Computed properties of Sc2HfPt3 (Immm)

The starting structure is a guess, made by putting other elements into another crystal's structure, and relaxing or resizing it with learned potentials.

Structure relaxed by r2SCAN in our DFT code. Relaxed separately: the hybrid HSE06 (our DFT code) and PBEsol (our DFT code).

Computing times, on virtual CPUs of a shared AMD EPYC server
Method | k-points | One run
r2SCAN (our DFT code) | 10×10×10 | 1.8 min on 1 CPU
r2SCAN (VASP) | 10×10×10 | not given
PBEsol (our DFT code) | 10×10×10 | 61 s on 1 CPU
r2SCAN+SOC (our DFT code) | 10×10×10 | 2.3 min on 4 CPUs
HSE06 (our DFT code) | 8×8×8 | 44 s on 8 CPUs
HISS (our DFT code) | 8×8×8 | 49 s on 8 CPUs
One run is the wall time to compute the 6-atom cell from scratch, at fixed geometry with those k-points, plus any analysis of its bands, orbitals and charges, which differs between methods.

HSE06 tends to make a metal's bands too wide and its moments too large, so a GGA is often nearer to measurement. The density of states is a broadened average over interpolated bands, and can be 20% or more from the value at the Fermi level itself.

The crystal is orthorhombic (Immm). Its primitive cell in JSON:
{"lattice_angstrom": [[-3.4235, 0.0, 0.0], [0.0, 4.3332, 0.0], [1.7117, -2.1666, -7.5239]], "species": ["Sc", "Sc", "Hf", "Pt", "Pt", "Pt"], "fractional": [[0.6772, 0.6772, 0.3545], [0.3228, 0.3228, 0.6455], [0.5, 0.0, 0.0], [0.0, 0.5, 0.0], [0.8594, 0.8594, 0.7188], [0.1406, 0.1406, 0.2812]]}

At 0 K, r2SCAN finds no imaginary vibration at the zone centre, though the machine-learned potential SevenNet-l3i5 finds it unstable, with imaginary vibration in a supercell of 24 atoms (down to 40i cm⁻¹).

Property | r2SCAN | HSE06 | PBEsol
Formation energy (eV/atom) | −1.291 | −1.352 | −1.167
Volume per atom (Å³) | 18.60 | 18.61 | 18.24
Bulk modulus (GPa) | n/a | n/a | 155
Density of states at E_F (states/eV per atom) | 0.50 | 0.39 | 0.52
Shear modulus (GPa) | n/a | n/a | 50
Debye temperature from elasticity (K) | n/a | n/a | 250

It has no band gap in r2SCAN. It has none in HSE06 or HISS either. The machine-learned potential SevenNet-l3i5 disagrees on the shear modulus, giving 28 GPa.